Crystal record: CdAlPS (R3m)

CdAlPS was derived from CdInPS (R3m; itself a constructed crystal) by replacing In by Al.

The geometry is from HSE06 (VASP, 450 eV cutoff) under symmetry constraints. Single-point runs followed with RPA@r2SCAN (VASP). Values from r2SCAN (VASP) follow a separate relaxation.

Computing times, on virtual CPUs of a shared Intel Xeon server
Method | k-points | One run
HSE06 (VASP) | 3×3×3 | 64 s on 1 CPU
r2SCAN (VASP) | 8×8×8 | 75 s on 1 CPU
OFR2 (VASP) | 8×8×8 | 49 s on 1 CPU
B3LYP (VASP) | 4×4×4 | 73 s on 8 CPUs
RPA@r2SCAN (VASP) | n/a | 58 min on 8 CPUs
One run is the wall time to compute the 4-atom cell from scratch, at fixed geometry with those k-points, plus any analysis of its bands, orbitals and charges, which differs between methods. Semilocal runs correct the energies, forces and stresses of HSE06 (VASP) and B3LYP (VASP) for a coarse k-mesh, and a single run's time leaves them out. The RPA's time for a cell covers about twenty starts of its program, on the primitive cell and several k-meshes, which count as one run.

The formation energy's elemental references include orthorhombic P and the S8 molecule. The RPA's numerical error is about 5 meV per atom in a crystal with a clear gap and 15 in one without, or at times three times that, so it doesn't resolve smaller differences. The HSE06 k-mesh is coarse, which can put its gap about 0.1 eV off.

data_CdAlPS
_symmetry_space_group_name_H-M 'R3m'
_symmetry_Int_Tables_number 160
_cell_length_a 3.962
_cell_length_b 3.962
_cell_length_c 19.878
_cell_angle_alpha 90
_cell_angle_beta 90
_cell_angle_gamma 120
loop_
_atom_site_label
_atom_site_fract_x
_atom_site_fract_y
_atom_site_fract_z
P1 0 0 0.1289
S1 0 0 0.6125
Cd1 0 0 0.0021
Al1 0 0 0.4976

Al has 3 P at 2.39 and 1 S at 2.28 Å; Cd has 1 P at 2.52 and 3 S at 2.55 Å.

Property | HSE06 | r2SCAN | RPA@r2SCAN
Band gap (eV) | 2.83 | 2.35 | n/a
Formation energy (eV/atom) | −0.739 | −0.781 | −0.844
Volume per atom (Å³) | 22.51 | 22.48 | n/a
Bulk modulus (GPa) | 74 | 75 | n/a
Harmonic-mean electron mass (m_e) | n/a | 0.198 | n/a
Harmonic-mean hole mass (m_e) | n/a | 0.37 | n/a

In HSE06 the gap is direct; the valence edge is mainly P p and S p; the conduction edge is mainly Cd s and S s.

At 0 K, PBEsol in the program VASP finds no imaginary vibration at the zone centre.